Relaxed point defects in Cu3Al (Pm-3m)

Each is one defect in a periodic cell, named by the atoms that it adds and removes. Nearby atoms may have rearranged, and its site needn't be the most stable one. Unless it was free, the lattice is the bulk crystal's, which may come from another functional.

Ca in place of one Al atom (Al15CaCu48), relaxed in r2SCAN:
64
Lattice="-7.2832 -7.2832 0 0 7.2832 7.2832 -7.2832 0 -7.2832" pbc="T T T"
Cu -10.913 -5.456 -5.456
Cu -9.11 -3.653 -5.456
Cu -7.283 -1.897 -5.386
Cu -5.386 0 -5.386
Cu -9.11 -5.456 -3.653
Al -7.283 0 -3.662
Al -10.925 -3.642 -3.642
Al -7.283 -3.642 -3.642
Cu -9.11 -1.827 -3.63
Cu -5.456 -1.827 -3.63
Al -3.642 0 -3.642
Cu -5.456 1.827 -3.63
Cu -7.283 -5.386 -1.897
Cu -1.897 0 -1.897
Cu -9.11 -3.63 -1.827
Cu -5.456 -3.63 -1.827
Cu -10.913 -1.827 -1.827
Cu -7.283 -1.819 -1.819
Cu -3.653 -1.827 -1.827
Cu -9.103 0 -1.819
Cu -5.464 0 -1.819
Cu -7.283 1.819 -1.819
Cu -3.653 1.827 -1.827
Cu -5.456 3.63 -1.827
Cu -5.386 -5.386 0
Al -7.283 -3.662 0
Al -3.642 -3.642 0
Cu -1.897 -1.897 0
Cu -9.103 -1.819 0
Cu -5.464 -1.819 0
Al -10.945 0 0
Al -7.283 0 0
Al -3.622 0 0
Ca 0 0 0
Cu -9.103 1.819 0
Cu -5.464 1.819 0
Cu -1.897 1.897 0
Al -3.642 3.642 0
Al -7.283 3.662 0
Cu -5.386 5.386 0
Cu -5.456 -3.63 1.827
Cu -7.283 -1.819 1.819
Cu -3.653 -1.827 1.827
Cu -9.103 0 1.819
Cu -5.464 0 1.819
Cu -7.283 1.819 1.819
Cu -3.653 1.827 1.827
Cu -5.456 3.63 1.827
Cu -1.827 3.653 1.827
Cu -3.63 5.456 1.827
Cu -1.897 0 1.897
Cu 0 1.897 1.897
Cu -5.456 -1.827 3.63
Al -3.642 0 3.642
Cu -5.456 1.827 3.63
Al -3.642 3.642 3.642
Al 0 3.642 3.642
Cu -1.827 5.456 3.63
Al -7.283 0 3.662
Cu -1.827 1.827 3.653
Cu -5.386 0 5.386
Cu 0 5.386 5.386
Cu -3.63 1.827 5.456
Cu -1.827 3.63 5.456

One Cu vacancy (Al16Cu47), relaxed in r2SCAN:
63
Lattice="-7.2832 -7.2832 0 0 7.2832 7.2832 -7.2832 0 -7.2832" pbc="T T T"
Al -14.562 -7.225 -7.226
Cu -12.724 -3.655 -5.461
Cu -9.091 -3.629 -5.461
Cu -10.921 -1.819 -5.461
Cu -7.279 -1.783 -5.461
Cu -12.724 -5.46 -3.656
Al -14.562 -3.695 -3.696
Al -7.279 0.058 -3.696
Cu -9.091 -5.46 -3.63
Al -10.907 -3.639 -3.64
Al -7.279 -3.635 -3.636
Cu -12.747 -1.831 -3.641
Cu -9.094 -1.806 -3.641
Cu -5.464 -1.806 -3.641
Cu -7.279 1.823 -1.855
Cu -10.921 -5.46 -1.819
Cu -7.279 -5.46 -1.784
Cu -12.747 -3.64 -1.832
Cu -9.094 -3.64 -1.807
Cu -5.464 -3.64 -1.807
Cu -14.562 -1.818 -1.819
Cu -10.921 -1.819 -1.819
Cu -7.279 -1.819 -1.819
Cu -3.638 -1.819 -1.819
Cu -12.748 0.003 -1.807
Cu -9.094 0.003 -1.832
Cu -5.464 0.003 -1.832
Cu -1.811 0.003 -1.806
Cu -10.921 1.823 -1.819
Cu -12.747 -1.806 0.002
Cu -9.094 -1.831 0.002
Cu -5.464 -1.831 0.002
Cu -1.811 -1.806 0.002
Al -10.907 0.002 0.001
Al -7.279 -0.002 -0.002
Al -3.651 0.002 0.001
Cu -12.724 1.823 0.017
Cu -9.091 1.823 -0.009
Cu -5.467 1.823 -0.009
Cu -1.835 1.823 0.017
Al -10.907 3.644 0.001
Al -7.279 3.648 -0.003
Al -3.651 3.644 0.002
Al -7.279 -3.695 0.057
Cu -7.279 -1.854 1.822
Cu -10.921 -1.818 1.822
Cu -12.724 0.018 1.822
Cu -9.091 -0.008 1.822
Cu -5.467 -0.008 1.822
Cu -1.835 0.018 1.822
Cu -10.908 1.823 1.822
Cu -7.279 1.823 1.822
Cu -3.651 1.823 1.822
Cu -1.834 3.628 1.822
Cu -5.468 3.654 1.822
Al -10.907 0.002 3.643
Al -7.279 -0.002 3.647
Al -3.651 0.002 3.643
Cu -1.835 1.823 3.627
Al -3.651 3.644 3.643
Cu -1.811 5.452 3.642
Cu -5.468 1.823 3.653
Cu -1.811 3.643 5.451

One Al vacancy (Al15Cu48), relaxed in r2SCAN:
63
Lattice="-7.2832 -7.2832 0 0 7.2832 7.2832 -7.2832 0 -7.2832" pbc="T T T"
Cu -10.932 -5.464 -5.464
Cu -12.747 -3.649 -5.464
Cu -9.103 -3.634 -5.464
Cu -10.917 -1.82 -5.464
Cu -7.283 -1.795 -5.488
Cu -5.488 0 -5.488
Cu -12.747 -5.464 -3.649
Cu -9.103 -5.464 -3.634
Al -10.925 -3.642 -3.642
Al -7.283 -3.642 -3.642
Cu -12.747 -1.82 -3.634
Cu -9.103 -1.82 -3.649
Al -7.283 0 -3.648
Al -3.642 0 -3.642
Cu -10.917 -5.464 -1.82
Cu -7.283 -5.488 -1.795
Cu -12.747 -3.634 -1.82
Cu -9.103 -3.649 -1.82
Cu -10.932 -1.82 -1.82
Cu -7.283 -1.823 -1.823
Cu -9.106 0 -1.823
Cu -5.46 0 -1.823
Cu -1.795 0 -1.795
Cu -7.283 1.823 -1.823
Cu -5.488 -5.488 0
Al -7.283 -3.648 0
Al -3.642 -3.642 0
Cu -9.106 -1.823 0
Cu -5.46 -1.823 0
Cu -1.795 -1.795 0
Al -10.931 0 0
Al -7.283 0 0
Al -3.635 0 0
Cu -9.106 1.823 0
Cu -5.46 1.823 0
Cu -1.795 1.795 0
Al -7.283 3.648 0
Al -3.642 3.642 0
Cu -5.488 5.488 0
Cu -7.283 -1.823 1.823
Cu -9.106 0 1.823
Cu -5.46 0 1.823
Cu -1.795 0 1.795
Cu -7.283 1.823 1.823
Cu -3.634 1.82 1.82
Cu 0 1.795 1.795
Cu -5.464 3.649 1.82
Cu -1.82 3.634 1.82
Cu -3.649 5.464 1.82
Al -7.283 0 3.648
Al -3.642 0 3.642
Cu -5.464 1.82 3.649
Cu -1.82 1.82 3.634
Al -3.642 3.642 3.642
Al 0 3.642 3.642
Cu -5.464 5.464 3.634
Cu -1.82 5.464 3.649
Cu -5.488 0 5.488
Cu -3.649 1.82 5.464
Cu -5.464 3.634 5.464
Cu -1.82 3.649 5.464
Cu -3.634 5.464 5.464
Cu 0 5.488 5.488
